Relaxed crystal structures

Mo2N (I41/amd), relaxed in r2SCAN:
{"group": "I4_1/amd", "origin": 2, "cell": {"a": 4.256, "c": 7.922}, "sites": [["Mo", "8e", 0, 0.25, 0.1386], ["N", "4a", 0, 0.75, 0.125]]}

Ti6N5 (C2/m), relaxed in r2SCAN:
{"group": "C2/m", "cell": {"a": 5.183, "b": 8.963, "c": 5.183, "beta": 109.57}, "sites": [["Ti", "4i", 0.2375, 0, 0.7619], ["Ti", "8j", 0.2418, 0.1747, 0.2465], ["N", "2a", 0, 0, 0], ["N", "4g", 0, 0.3343, 0], ["N", "4h", 0, 0.1655, 0.5]]}

TiMo5 (C2/m), relaxed in r2SCAN:
{"group": "C2/m", "cell": {"a": 9.446, "b": 4.453, "c": 5.432, "beta": 125.01}, "sites": [["Ti", "2a", 0, 0, 0], ["Mo", "2c", 0, 0, 0.5], ["Mo", "4i", 0.3295, 0, 0.6612], ["Mo", "4i", 0.3367, 0, 0.1649]]}

TiMo (Cmmm), relaxed in r2SCAN:
{"group": "Cmmm", "cell": {"a": 3.182, "b": 4.664, "c": 4.261}, "sites": [["Ti", "2a", 0, 0, 0], ["Mo", "2c", 0.5, 0, 0.5]]}
